Relaxed point defects in Al2Si4O11 (P-1)

Each is one defect in a periodic cell, named by the atoms that it adds and removes. Nearby atoms may have rearranged, and its site needn't be the most stable one. Unless it was free, the lattice is the bulk crystal's, which may come from another functional.

V in place of one Si atom (Al8O44Si15V, charge -1, atomic moments summing to 1.9 μB), loosely relaxed in r2SCAN+rVV10:
68
Lattice="10.3635 0.0062 0.0356 0.7719 4.7227 -9.2026 4.9682 9.111 0.0034" pbc="T T T"
Al 9.958 10.138 -9.154
Al 2.19 5.489 -9.123
Al 12.22 8.347 -9.127
Al 9.451 13.003 -9.112
O 8.579 5.011 -8.06
O 6.857 7.09 -8.073
O 6.022 9.673 -8.092
O 14.454 11.581 -8.058
O 3.426 4.896 -8.001
O 12.005 6.966 -7.962
O 11.24 9.546 -8.008
O 9.502 11.569 -7.983
Si 8.832 5.316 -6.47
Si 6.486 7.055 -6.465
Si 6.334 9.958 -6.504
Si 14.141 11.471 -6.455
Si 11.53 6.848 -6.388
Si 11.468 9.78 -6.403
Si 9.081 11.438 -6.4
O 9.963 6.443 -6.298
O 7.525 11.008 -6.293
O 12.693 10.815 -6.17
V 3.753 5.339 -6.126
O 4.973 6.748 -6.14
O 6.807 8.544 -5.881
O 4.957 10.546 -5.86
O 9.208 3.863 -5.836
O 7.473 5.92 -5.834
O 11.767 8.335 -5.761
O 10.075 10.305 -5.788
O 4.353 3.661 -5.577
O 12.377 5.788 -5.572
O 4.326 5.443 -3.456
O 6.077 3.387 -3.394
O 8.47 7.823 -3.361
O 13.654 7.914 -3.397
O 12.038 10.032 -3.39
O 11.259 3.31 -3.308
O 9.599 5.419 -3.336
O 6.896 9.97 -3.347
O 8.668 2.967 -2.972
O 5.878 7.528 -3.021
O 11.068 7.568 -3.003
O 3.478 2.944 -2.908
Si 4.695 3.989 -2.799
Si 4.406 6.933 -2.789
Si 12.307 8.558 -2.768
Si 2.007 2.33 -2.676
Si 7.18 2.402 -2.742
Si 9.909 3.963 -2.698
Si 9.631 6.915 -2.699
Si 7.14 8.49 -2.723
O 6.821 2.295 -1.155
O 4.987 4.301 -1.207
O 4.028 6.803 -1.202
O 12.546 8.8 -1.17
O 1.634 2.178 -1.095
O 10.162 4.192 -1.101
O 9.33 6.799 -1.107
O 7.363 8.678 -1.126
O 5.093 0.11 -0.132
Al 6.561 0.9 -0.02
Al 6.267 3.761 -0.022
O 2.523 4.49 -0.022
O 7.709 4.615 -0.011
Al 3.924 5.409 -0.039
Al 13.822 8.264 -0.004
O 15.241 9.147 -0.038

V in place of one Si atom (Al8O44Si15V, charge -3, atomic moments summing to 1.8 μB), loosely relaxed in r2SCAN+rVV10:
68
Lattice="10.3635 0.0062 0.0356 0.7719 4.7227 -9.2026 4.9682 9.111 0.0034" pbc="T T T"
Al 12.186 8.311 -9.074
Al 9.925 10.168 -9.104
Al 2.19 5.45 -8.982
Al 9.477 13.046 -9.006
O 16.048 13.742 -9.043
O 6.798 7.145 -8.197
O 6.028 9.762 -8.223
O 14.343 11.565 -8.158
O 8.564 5.071 -8.137
O 11.205 9.518 -7.966
O 9.525 11.566 -8.001
O 3.501 4.978 -7.949
O 12.016 6.969 -7.876
Si 6.426 7.087 -6.582
Si 6.422 10.055 -6.639
Si 8.827 5.355 -6.544
Si 14.142 11.472 -6.544
Si 11.428 9.82 -6.365
O 7.635 11.032 -6.39
O 9.994 6.416 -6.308
Si 11.58 6.816 -6.295
Si 9.136 11.819 -6.266
O 4.97 6.638 -6.226
O 12.776 10.712 -6.188
O 6.737 8.587 -6.018
O 5.046 10.663 -5.982
O 9.129 3.873 -5.936
V 3.881 5.069 -5.903
O 7.496 6.023 -5.936
O 11.658 8.353 -5.704
O 10.172 10.583 -5.74
O 12.398 5.749 -5.49
O 3.795 3.417 -4.621
O 6.088 3.411 -3.492
O 4.272 5.473 -3.55
O 13.705 7.98 -3.461
O 12.081 10.074 -3.465
O 9.735 5.408 -3.34
O 8.49 7.763 -3.324
O 6.906 9.903 -3.278
O 11.332 3.26 -3.225
Si 4.522 3.844 -3.11
O 8.696 3.009 -3.013
O 5.897 7.485 -2.995
O 11.108 7.613 -3.01
Si 7.184 2.458 -2.828
Si 4.399 6.921 -2.848
Si 12.351 8.611 -2.833
Si 9.973 3.949 -2.668
Si 9.702 6.897 -2.679
Si 7.167 8.427 -2.655
Si 2.022 2.236 -2.537
O 3.53 2.732 -2.361
O 4.992 4.394 -1.402
O 6.808 2.328 -1.252
O 3.942 6.829 -1.279
O 12.607 8.889 -1.243
O 10.158 4.166 -1.068
O 9.427 6.754 -1.108
O 7.371 8.6 -1.061
O 1.446 2.066 -1.018
Al 6.215 3.828 -0.189
Al 3.907 5.364 -0.195
O 10.092 9.2 -0.244
Al 6.542 0.961 -0.1
O 2.506 4.435 -0.052
O 7.711 4.591 -0.091
Al 13.799 8.263 -0.04

V in place of one Si atom (Al8O44Si15V, charge -2, atomic moments summing to 2.6 μB), loosely relaxed in r2SCAN+rVV10:
68
Lattice="10.3635 0.0062 0.0356 0.7719 4.7227 -9.2026 4.9682 9.111 0.0034" pbc="T T T"
O 8.435 9.484 -9.179
Al 12.197 8.236 -9.054
O 5.702 13.696 -9.081
Al 2.226 5.383 -8.956
Al 9.98 10.135 -9.036
Al 9.541 13.055 -8.992
O 5.965 9.782 -8.257
O 6.819 7.203 -8.232
O 14.254 11.566 -8.161
O 8.544 5.094 -8.138
O 3.555 4.933 -7.912
O 11.991 6.888 -7.866
O 11.219 9.445 -7.921
O 9.704 11.674 -7.778
Si 6.355 10.081 -6.681
Si 6.415 7.209 -6.623
Si 8.734 5.364 -6.535
Si 14.061 11.473 -6.542
O 7.552 11.116 -6.439
O 9.901 6.426 -6.278
Si 11.515 6.706 -6.285
O 4.895 7.05 -6.306
Si 11.444 9.68 -6.312
Si 9.114 11.5 -6.224
O 6.882 8.68 -6.07
O 12.705 10.689 -6.14
O 7.364 6.026 -5.979
O 4.994 10.677 -6.003
O 9.005 3.872 -5.932
V 3.865 5.436 -5.915
O 11.72 8.23 -5.671
O 10.068 10.27 -5.701
O 12.255 5.574 -5.498
O 4.214 3.534 -5.095
O 4.263 5.497 -3.618
O 6.174 3.456 -3.529
O 13.698 8 -3.467
O 12.011 10.064 -3.457
O 11.322 3.224 -3.182
Si 4.645 3.93 -3.163
O 9.727 5.383 -3.212
O 8.504 7.709 -3.23
O 6.946 9.864 -3.232
O 8.734 2.944 -3.053
O 5.897 7.464 -2.975
Si 4.384 6.94 -2.854
O 11.127 7.575 -2.931
Si 7.216 2.448 -2.845
O 3.521 2.821 -2.757
Si 12.344 8.612 -2.814
Si 9.966 3.898 -2.618
Si 9.724 6.875 -2.572
Si 7.173 8.386 -2.599
Si 2.052 2.222 -2.548
O 4.982 4.385 -1.454
O 6.866 2.403 -1.258
O 3.906 6.821 -1.295
O 12.634 8.944 -1.243
O 1.615 2.038 -0.988
O 10.096 4.052 -0.999
O 9.478 6.764 -0.97
O 7.379 8.532 -1.002
O 10.095 9.271 -0.295
Al 6.229 3.886 -0.206
Al 3.849 5.37 -0.221
Al 6.56 1.017 -0.117
O 2.459 4.432 -0.125
Al 13.784 8.277 -0.022

V in place of one Si atom (Al8O44Si15V, atomic moments summing to 0.9 μB), loosely relaxed in r2SCAN+rVV10:
68
Lattice="10.3635 0.0062 0.0356 0.7719 4.7227 -9.2026 4.9682 9.111 0.0034" pbc="T T T"
Al 2.196 5.504 -9.15
O 8.468 9.345 -9.178
Al 9.954 10.119 -9.164
Al 9.502 12.967 -9.16
O 11.08 4.719 -9.149
Al 12.214 8.358 -9.134
O 8.593 5.025 -8.052
O 6.872 7.095 -8.073
O 5.999 9.653 -8.076
O 3.483 4.948 -7.989
O 12.031 6.968 -7.965
O 11.219 9.54 -7.998
O 9.469 11.577 -7.992
O 14.44 11.578 -8.047
Si 8.854 5.299 -6.46
Si 6.523 7.033 -6.483
Si 6.286 9.933 -6.488
Si 11.55 6.861 -6.402
Si 11.456 9.79 -6.396
Si 9.033 11.412 -6.427
Si 14.124 11.464 -6.446
O 10.019 6.389 -6.257
O 7.5 10.959 -6.269
V 3.771 5.341 -6.232
O 4.974 6.63 -6.245
O 12.674 10.82 -6.163
O 9.202 3.851 -5.821
O 7.498 5.925 -5.823
O 11.754 8.337 -5.755
O 6.705 8.505 -5.843
O 10.073 10.358 -5.777
O 4.928 10.535 -5.841
O 4.23 3.713 -5.656
O 2.128 5.799 -5.657
O 4.333 5.458 -3.454
O 6.054 3.395 -3.41
O 13.666 7.927 -3.399
O 12.023 10.036 -3.395
O 11.249 3.303 -3.316
O 9.612 5.421 -3.335
O 8.479 7.822 -3.34
O 6.914 9.967 -3.335
O 8.651 2.977 -2.984
O 5.884 7.535 -2.998
O 11.088 7.567 -2.998
O 3.469 2.968 -2.927
Si 7.163 2.411 -2.757
Si 4.69 4.006 -2.783
Si 4.408 6.943 -2.772
Si 12.318 8.571 -2.767
Si 2.007 2.337 -2.686
Si 9.9 3.956 -2.705
Si 9.652 6.913 -2.701
Si 7.149 8.491 -2.709
O 6.807 2.312 -1.166
O 4.979 4.315 -1.199
O 4.02 6.812 -1.19
O 12.568 8.823 -1.168
O 1.634 2.184 -1.101
O 10.148 4.184 -1.102
O 9.357 6.799 -1.099
O 7.375 8.684 -1.099
O 5.104 0.131 -0.105
Al 6.587 0.907 -0.035
Al 6.258 3.769 -0.027
O 2.518 4.49 -0.009
Al 3.911 5.417 -0.027
Al 13.829 8.263 0.013

V in place of one Si atom (Al8O44Si15V, charge +1), loosely relaxed in r2SCAN+rVV10:
68
Lattice="10.3635 0.0062 0.0356 0.7719 4.7227 -9.2026 4.9682 9.111 0.0034" pbc="T T T"
O 5.89 4.823 -9.152
O 3.289 9.224 -9.194
O 8.453 9.313 -9.163
O 16.08 13.798 -9.11
O 3.469 5.044 -7.962
O 8.64 5.021 -8.024
O 12.024 7.001 -8.011
O 6.889 7.066 -8.03
O 5.99 9.605 -8.039
O 11.198 9.589 -8.031
O 9.354 11.601 -8.035
O 14.478 11.566 -8.02
Si 6.245 9.885 -6.45
Si 8.969 11.379 -6.472
Si 8.914 5.278 -6.433
Si 11.566 6.937 -6.45
Si 6.575 6.988 -6.442
Si 11.449 9.849 -6.433
Si 14.133 11.459 -6.427
V 3.762 5.315 -6.309
O 10.099 6.355 -6.225
O 5.032 6.472 -6.181
O 7.456 10.931 -6.229
O 12.647 10.886 -6.176
O 9.267 3.838 -5.791
O 7.573 5.917 -5.775
O 11.761 8.393 -5.794
O 6.656 8.458 -5.79
O 10.057 10.402 -5.812
O 4.883 10.475 -5.807
O 4.154 3.742 -5.727
O 2.258 5.914 -5.71
O 11.215 3.33 -3.374
O 6.022 3.352 -3.398
O 9.566 5.434 -3.377
O 4.364 5.454 -3.429
O 13.693 7.916 -3.371
O 6.884 9.989 -3.361
O 12.027 10.01 -3.374
O 8.507 7.884 -3.349
O 3.437 2.997 -2.964
O 8.62 2.978 -2.973
O 5.917 7.535 -2.956
O 11.112 7.535 -3.004
Si 4.683 3.997 -2.754
Si 1.974 2.371 -2.74
Si 7.143 2.386 -2.738
Si 9.865 3.968 -2.746
Si 4.439 6.936 -2.742
Si 9.653 6.919 -2.745
Si 7.162 8.528 -2.725
Si 12.337 8.55 -2.746
O 1.591 2.231 -1.152
O 4.962 4.276 -1.168
O 4.052 6.802 -1.162
O 6.785 2.275 -1.143
O 10.133 4.218 -1.144
O 9.338 6.8 -1.136
O 7.416 8.771 -1.105
O 12.565 8.79 -1.137
Al 1.391 0.837 -0.029
Al 6.611 0.877 0.003
Al 6.245 3.731 -0.001
Al 11.427 3.687 0.023
Al 3.924 5.406 -0.002
Al 9.15 5.383 -0.006
Al 8.766 8.199 -0.044
Al 13.851 8.24 0.033
